Relaxed structures: Fm-3m Al(111) on P6/mmm La10Si8O3(10-10)

8 cells of Al(111) on 1 of La10Si8O3(10-10), with [1-21] along [0001]; the film is strained by −2.7% and −4.3% in the plane and +2.8% along its normal. The learned potential PET-MAD placed the film on the substrate, for up to three pairs of terminations. DFT then relaxed up to 6 Å on each side of the interface, with the rest of the substrate held and the rest of the film rigid, and the same atoms of each slab alone.

The interface (48 Al, 20 La, 6 O and 16 Si atoms), relaxed in r2SCAN+rVV10:
90
Lattice="4.6626 0 0 0 10.943 0 0 0 44.8" pbc="T T F"
La 2.332 5.473 6.677
Si 2.328 2.28 6.796
Si 2.33 8.652 6.79
La 4.662 0.001 6.903
O 4.656 5.468 7.254
La 0.002 3.479 8.725
La 4.662 7.466 8.731
Si 2.33 9.749 8.845
Si 2.332 1.182 8.852
Si 2.326 5.471 9.928
La 4.662 10.942 10.781
O 0 2.736 11.537
La 2.331 2.736 11.537
O 0 8.207 11.537
La 2.331 8.207 11.537
La 0 5.471 12.294
Si 2.331 0 13.117
Si 2.331 4.281 14.214
Si 2.331 6.662 14.214
La 0 2.023 14.285
La 0 8.92 14.285
O 0 0 16.276
La 2.331 0 16.276
Si 2.331 3.091 16.276
La 0 5.471 16.276
Si 2.331 7.852 16.276
La 0 2.023 18.267
Si 2.331 4.281 18.338
Si 2.331 6.662 18.338
La 0 8.92 18.267
Si 2.328 0.004 19.429
La 4.659 5.447 20.218
O 4.656 8.248 20.847
O 4.655 2.879 20.883
La 2.324 2.7 21.02
La 2.324 8.189 21.034
La 4.65 10.898 21.809
Si 2.318 5.47 22.675
Si 2.318 1.185 23.674
La 4.644 3.397 23.678
La 4.645 7.532 23.703
Si 2.318 9.727 23.688
Al 2.315 5.466 25.296
Al 2.334 2.771 26.008
Al 2.338 8.168 26.019
Al 2.372 0 26.078
Al 0.026 1.376 26.348
Al 0.028 9.57 26.349
Al 4.656 4.159 26.576
Al 0.001 6.788 26.59
Al 1.801 1.371 28.522
Al 1.801 9.582 28.526
Al 1.861 4.109 28.585
Al 1.861 6.843 28.599
Al 4.111 0.004 28.718
Al 4.141 2.715 28.778
Al 4.158 5.473 28.82
Al 4.141 8.237 28.78
Al 1.046 0.004 31.066
Al 3.377 1.372 31.066
Al 1.046 2.74 31.066
Al 3.377 4.108 31.066
Al 1.046 5.476 31.066
Al 3.377 6.844 31.066
Al 1.046 8.212 31.066
Al 3.377 9.579 31.066
Al 2.6 0.004 33.428
Al 0.269 1.372 33.428
Al 2.6 2.74 33.428
Al 0.269 4.108 33.428
Al 2.6 5.476 33.428
Al 0.269 6.844 33.428
Al 2.6 8.212 33.428
Al 0.269 9.579 33.428
Al 4.167 0 35.792
Al 1.835 1.368 35.792
Al 4.167 2.736 35.792
Al 1.835 4.104 35.792
Al 4.167 5.471 35.792
Al 1.835 6.839 35.792
Al 4.167 8.207 35.792
Al 1.835 9.575 35.792
Al 3.394 1.365 38.167
Al 1.063 2.733 38.167
Al 3.394 4.101 38.167
Al 1.063 5.469 38.167
Al 3.394 6.837 38.167
Al 1.063 8.204 38.167
Al 3.394 9.572 38.167
Al 1.063 10.94 38.167

The strained slab of Fm-3m Al(111) alone (48 Al atoms), relaxed in r2SCAN+rVV10:
48
Lattice="4.6626 0 0 0 10.943 0 0 0 25.6" pbc="T T F"
Al 2.515 0.016 6.885
Al 0.184 1.383 6.885
Al 2.515 2.752 6.885
Al 0.184 4.119 6.886
Al 2.516 5.487 6.883
Al 0.184 6.855 6.886
Al 2.515 8.223 6.885
Al 0.184 9.591 6.885
Al 4.082 0.013 9.254
Al 1.75 1.381 9.254
Al 4.082 2.749 9.254
Al 1.751 4.117 9.254
Al 4.082 5.484 9.254
Al 1.751 6.852 9.254
Al 4.082 8.22 9.255
Al 1.75 9.588 9.254
Al 0.98 0.014 11.617
Al 3.311 1.382 11.617
Al 0.98 2.75 11.617
Al 3.311 4.118 11.617
Al 0.98 5.486 11.617
Al 3.311 6.854 11.617
Al 0.98 8.221 11.617
Al 3.311 9.589 11.617
Al 2.534 0.014 13.978
Al 0.203 1.382 13.978
Al 2.534 2.75 13.978
Al 0.203 4.118 13.978
Al 2.534 5.486 13.978
Al 0.203 6.854 13.978
Al 2.534 8.221 13.978
Al 0.203 9.589 13.978
Al 4.101 0.01 16.342
Al 1.77 1.378 16.342
Al 4.101 2.745 16.342
Al 1.77 4.113 16.342
Al 4.101 5.481 16.342
Al 1.77 6.849 16.342
Al 4.101 8.217 16.342
Al 1.77 9.585 16.342
Al 0.998 0.007 18.717
Al 3.329 1.375 18.717
Al 0.998 2.743 18.717
Al 3.329 4.111 18.717
Al 0.998 5.479 18.717
Al 3.329 6.846 18.717
Al 0.998 8.214 18.717
Al 3.329 9.582 18.717

The interface (48 Al, 20 La, 6 O and 16 Si atoms), relaxed in r2SCAN+rVV10:
90
Lattice="4.6626 0 0 0 10.943 0 0 0 44.8" pbc="T T F"
Si 2.324 1.174 6.703
La 0.006 7.531 6.741
Si 2.327 9.74 6.685
La 4.66 3.403 6.754
Si 2.32 5.46 7.595
La 4.659 10.933 8.377
O 4.659 2.969 9.096
O 0 7.975 9.082
La 2.324 2.675 9.377
La 2.329 8.261 9.373
La 4.661 5.471 10.054
Si 2.323 10.94 10.928
Si 2.331 4.281 12.021
Si 2.331 6.662 12.021
La 0 2.023 12.092
La 0 8.92 12.092
O 0 0 14.082
La 2.331 0 14.082
Si 2.331 3.091 14.082
La 0 5.471 14.082
Si 2.331 7.852 14.082
La 0 2.023 16.073
Si 2.331 4.281 16.144
Si 2.331 6.662 16.144
La 0 8.92 16.073
Si 2.331 0 17.241
La 0 5.471 18.064
O 0 2.736 18.821
La 2.331 2.736 18.821
O 0 8.207 18.821
La 2.331 8.207 18.821
La 0.009 10.94 19.615
Si 2.338 5.47 20.287
Si 2.358 1.182 21.544
Si 2.358 9.751 21.545
La 0.011 3.508 21.596
La 0.012 7.425 21.597
O 4.661 5.465 22.82
La 0.051 10.936 23.523
Si 2.375 2.364 23.668
La 2.323 5.464 23.716
Si 2.374 8.565 23.665
Al 0.013 2.83 25.247
Al 0.013 8.089 25.251
Al 2.312 1.339 26.075
Al 2.311 9.57 26.079
Al 4.632 5.454 26.305
Al 2.319 3.984 26.448
Al 2.32 6.925 26.455
Al 4.613 10.924 26.548
Al 1.484 2.676 28.621
Al 1.484 8.21 28.636
Al 3.822 1.361 28.709
Al 3.851 4.06 28.697
Al 1.511 5.442 28.695
Al 3.85 6.826 28.7
Al 3.822 9.525 28.699
Al 1.541 10.915 28.677
Al 0.749 1.34 31.08
Al 3.08 2.708 31.08
Al 0.749 4.075 31.08
Al 3.08 5.443 31.08
Al 0.749 6.811 31.08
Al 3.08 8.179 31.08
Al 0.749 9.547 31.08
Al 3.08 10.915 31.08
Al 2.303 1.34 33.442
Al 4.635 2.708 33.442
Al 2.303 4.075 33.442
Al 4.635 5.443 33.442
Al 2.303 6.811 33.442
Al 4.635 8.179 33.442
Al 2.303 9.547 33.442
Al 4.635 10.915 33.442
Al 3.87 1.335 35.806
Al 1.539 2.703 35.806
Al 3.87 4.071 35.806
Al 1.539 5.439 35.806
Al 3.87 6.807 35.806
Al 1.539 8.175 35.806
Al 3.87 9.543 35.806
Al 1.539 10.91 35.806
Al 0.766 1.333 38.181
Al 3.098 2.7 38.181
Al 0.766 4.068 38.181
Al 3.098 5.436 38.181
Al 0.766 6.804 38.181
Al 3.098 8.172 38.181
Al 0.766 9.54 38.181
Al 3.098 10.908 38.181

The interface (48 Al, 20 La, 6 O and 16 Si atoms), relaxed in r2SCAN+rVV10:
90
Lattice="4.6626 0 0 0 10.943 0 0 0 46.08" pbc="T T F"
La 2.336 8.602 6.582
O 0.006 8.011 6.754
La 0.006 5.757 7.362
Si 2.323 0.007 8.277
Si 2.333 4.306 8.986
Si 2.337 6.714 9.118
La 4.662 1.981 9.155
La 0.002 8.977 9.307
Si 2.331 3.156 11.121
La 0.001 5.479 11.178
Si 2.333 7.87 11.226
La 2.328 0.04 11.296
O 0 0.056 11.31
La 0 2.023 13.184
La 0 8.92 13.184
Si 2.331 4.281 13.255
Si 2.331 6.662 13.255
Si 2.331 0 14.352
La 0 5.471 15.174
O 0 2.736 15.931
La 2.331 2.736 15.931
O 0 8.207 15.931
La 2.331 8.207 15.931
La 0 0 16.688
Si 2.331 5.471 17.511
Si 2.331 1.19 18.608
Si 2.331 9.752 18.608
La 0 3.448 18.679
La 0 7.495 18.679
O 0.003 5.332 20.178
Si 2.334 2.398 20.633
La 2.333 5.596 20.679
Si 2.336 8.649 20.763
La 0.002 10.938 20.792
La 0.004 3.567 22.484
Si 2.331 1.294 22.708
Si 2.335 9.879 22.857
Si 2.342 5.808 23.549
La 0.008 7.743 23.585
La 4.659 0.489 24.745
O 0.006 2.856 24.672
La 2.337 3.395 25.263
Al 2.357 6.639 25.983
Al 2.291 9.421 26.21
Al 4.603 8.133 26.845
Al 0.075 5.447 26.981
Al 2.481 1.125 27.533
Al 0.131 2.704 27.775
Al 0.181 10.663 27.841
Al 2.452 4.436 28.043
Al 1.993 8.311 28.742
Al 4.262 6.841 29.247
Al 4.189 1.309 30.049
Al 1.906 10.803 29.975
Al 1.883 2.716 30.059
Al 4.261 4.213 30.056
Al 4.24 9.383 30.098
Al 1.903 5.79 30.163
Al 3.415 0.027 32.414
Al 1.084 1.395 32.414
Al 3.415 2.763 32.414
Al 1.084 4.131 32.414
Al 3.415 5.498 32.414
Al 1.084 6.866 32.414
Al 3.415 8.234 32.414
Al 1.084 9.602 32.414
Al 0.307 0.027 34.776
Al 2.638 1.395 34.776
Al 0.307 2.763 34.776
Al 2.638 4.131 34.776
Al 0.307 5.498 34.776
Al 2.638 6.866 34.776
Al 0.307 8.234 34.776
Al 2.638 9.602 34.776
Al 1.874 0.023 37.14
Al 4.205 1.391 37.14
Al 1.874 2.758 37.14
Al 4.205 4.126 37.14
Al 1.874 5.494 37.14
Al 4.205 6.862 37.14
Al 1.874 8.23 37.14
Al 4.205 9.598 37.14
Al 3.433 0.02 39.515
Al 1.101 1.388 39.515
Al 3.433 2.756 39.515
Al 1.101 4.123 39.515
Al 3.433 5.491 39.515
Al 1.101 6.859 39.515
Al 3.433 8.227 39.515
Al 1.101 9.595 39.515

The slab of P6/mmm La10Si8O3(10-10) alone (20 La, 6 O and 16 Si atoms), relaxed in r2SCAN+rVV10:
42
Lattice="4.6626 0 0 0 10.943 0 0 0 32" pbc="T T F"
La 2.336 8.602 6.651
O 0.006 8.011 6.823
La 0.006 5.757 7.431
Si 2.323 0.007 8.346
Si 2.333 4.306 9.055
La 4.662 1.981 9.223
Si 2.337 6.714 9.187
La 0.002 8.977 9.375
Si 2.331 3.156 11.189
La 0.001 5.479 11.247
Si 2.333 7.87 11.295
La 2.328 0.04 11.365
O 0 0.056 11.379
La 0 2.023 13.252
Si 2.331 4.281 13.323
Si 2.331 6.662 13.323
La 0 8.92 13.252
Si 2.331 0 14.421
La 0 5.471 15.243
O 0 2.736 16
La 2.331 2.736 16
O 0 8.207 16
La 2.331 8.207 16
La 0 0 16.757
Si 2.331 5.471 17.579
Si 2.331 1.19 18.677
La 0 3.448 18.748
La 0 7.495 18.748
Si 2.331 9.752 18.677
O 0 5.502 20.535
Si 2.331 2.374 20.706
La 2.331 5.493 20.703
La 0 0.009 20.761
Si 2.332 8.6 20.798
La 0 3.476 22.654
Si 2.332 1.228 22.823
La 0 7.496 22.753
Si 2.331 9.764 22.915
Si 2.332 5.423 23.685
La 0.001 0.261 24.57
O 0 2.564 25.09
La 2.332 3.113 25.426
